Relaxed structures: P-6m2 NbN(10-10) on Pm-3m RuAl(100)

1 cell of NbN(10-10) on 1 of RuAl(100), with [1-210] along [010]; the film is strained by +3.7% and +1.0% in the plane and −1.2% along its normal. The learned potential PET-MAD placed the film on the substrate, for up to three pairs of terminations. DFT then relaxed up to 6 Å on each side of the interface, with the rest of the substrate held and the rest of the film rigid, and the same atoms of each slab alone.

The interface (4 Al, 5 N, 5 Nb and 4 Ru atoms), relaxed in r2SCAN+rVV10:
18
Lattice="2.9786 0 0 0 2.9786 0 0 0 35.84" pbc="T T F"
Al 1.49 1.49 6.638
Ru 0.001 2.977 7.904
Al 1.49 1.489 9.461
Ru 0 2.978 10.91
Al 1.489 1.489 12.401
Ru 2.978 2.978 13.899
Al 1.488 1.488 15.32
Ru 2.977 2.978 16.849
N 2.976 1.488 18.397
Nb 1.488 2.977 19.161
N 1.487 1.488 20.846
Nb 2.976 2.977 21.696
N 2.977 1.488 23.372
Nb 1.484 2.978 24.212
N 1.483 1.488 25.887
Nb 2.971 0 26.743
N 2.971 1.489 28.437
Nb 1.482 0.003 29.201

The strained slab of P-6m2 NbN(10-10) alone (5 N and 5 Nb atoms), relaxed in r2SCAN+rVV10:
10
Lattice="2.9786 0 0 0 2.9786 0 0 0 24" pbc="T T F"
N 2.975 1.489 6.686
Nb 1.486 0 7.25
N 1.486 1.488 9.017
Nb 2.975 2.978 9.836
N 2.976 1.488 11.529
Nb 1.483 2.978 12.369
N 1.482 1.489 14.044
Nb 2.97 0 14.9
N 2.97 1.489 16.594
Nb 1.481 0.003 17.358

The interface (4 Al, 5 N, 5 Nb and 4 Ru atoms), relaxed in r2SCAN+rVV10:
18
Lattice="2.9786 0 0 0 2.9786 0 0 0 35.84" pbc="T T F"
Ru 0.003 0.002 6.535
Al 1.492 1.491 7.929
Ru 0.002 0.001 9.4
Al 1.49 1.49 10.893
Ru 0 0 12.352
Al 1.49 1.489 13.86
Ru 0 0 15.363
Al 1.49 1.489 16.717
N 1.49 1.489 18.613
Nb 0 0 19.275
N 0 1.489 20.962
Nb 1.49 2.978 21.806
N 1.491 1.489 23.488
Nb 2.976 0 24.327
N 2.975 1.489 26.003
Nb 1.485 0.001 26.858
N 1.485 1.49 28.552
Nb 2.975 0.004 29.316
